Relaxed structures from a DFT study of the aqueous cleavage of the Si-Si bond of Si(SiH3)F2-SiH3 (a cluster model of silicon) by HF; 1 further explicit water

They can include metastable forms and fragments. Learned potentials proposed many of the starting structures.

The reactants' complex (3 F, 9 H, 1 O and 3 Si atoms, singlet), relaxed in B3LYP-D4 in a continuum of water:
16
pbc="F F F"
F 0.513 1.429 0.985
Si -0.304 1.181 -0.408
F -0.461 2.708 -0.975
Si -2.469 0.401 0.098
Si 1.09 0.018 -1.912
F -0.088 -1.496 0.506
O 1.576 -1.155 2.262
H -2.553 0.037 1.534
H -2.777 -0.779 -0.746
H -3.46 1.472 -0.191
H 2.259 -0.539 -1.188
H 1.569 0.951 -2.966
H 0.319 -1.076 -2.552
H 0.603 -1.386 1.225
H 2.429 -1.568 2.047
H 1.753 -0.199 2.28

The products' complex (3 F, 9 H, 1 O and 3 Si atoms, singlet), relaxed in B3LYP-D4 in a continuum of water:
16
pbc="F F F"
F 0.407 -2.53 -0.91
Si 1.07 -1.178 -0.318
F 2.626 -1.572 -0.28
Si 0.473 0.621 -1.669
Si -2.623 -0.228 1.107
F 0.537 -1.188 1.197
O 2.25 0.964 0.791
H -0.43 0.123 -2.735
H 1.709 1.173 -2.271
H -0.223 1.634 -0.847
H -2.579 -1.376 2.044
H -4.025 0.228 0.945
H -1.797 0.886 1.631
H -2.1 -0.651 -0.217
H 2.982 1.419 0.346
H 1.723 1.675 1.188
